Relaxed crystal structures

Ru2B4H (P-6m2), no spin, relaxed in r2SCAN:
{"group": "P-6m2", "cell": {"a": 2.988, "c": 7.325}, "sites": [["Ru", "1a", 0, 0, 0], ["Ru", "1d", "1/3", "2/3", 0.5], ["B", "2g", 0, 0, 0.3038], ["B", "2h", "1/3", "2/3", 0.2091], ["H", "1e", "2/3", "1/3", 0]]}

Os6B6H (P31m), no spin, relaxed in r2SCAN:
{"group": "P31m", "cell": {"a": 5.064, "c": 5.709}, "sites": [["Os", "3c", 0.341, 0, 0], ["Os", "3c", 0.3325, 0, 0.5002], ["B", "3c", 0.6625, 0, 0.2546], ["B", "3c", 0.6653, 0, 0.746], ["H", "1a", 0, 0, 0.0489]]}

Ir2BeB2 (P63/mmc), relaxed in r2SCAN:
{"group": "P6_3/mmc", "cell": {"a": 3.066, "c": 12.77}, "sites": [["Ir", "4f", "1/3", "2/3", 0.6322], ["Be", "2c", "1/3", "2/3", 0.25], ["B", "4f", "1/3", "2/3", 0.0368]]}

W2B4H (P3m1), no spin, relaxed in r2SCAN:
{"group": "P3m1", "cell": {"a": 2.982, "c": 7.727}, "sites": [["W", "1b", "1/3", "2/3", 0.25], ["W", "1c", "2/3", "1/3", 0.7486], ["B", "1b", "1/3", "2/3", 0.5432], ["B", "1b", "1/3", "2/3", 0.9545], ["B", "1c", "2/3", "1/3", 0.4601], ["B", "1c", "2/3", "1/3", 0.0356], ["H", "1a", 0, 0, 0.1911]]}

VOsB4 (P63/mmc), relaxed in r2SCAN:
{"group": "P6_3/mmc", "cell": {"a": 2.879, "c": 14.351}, "sites": [["V", "2a", 0, 0, 0], ["Os", "2c", "1/3", "2/3", 0.25], ["B", "4f", "1/3", "2/3", 0.0992], ["B", "4f", "1/3", "2/3", 0.6305]]}
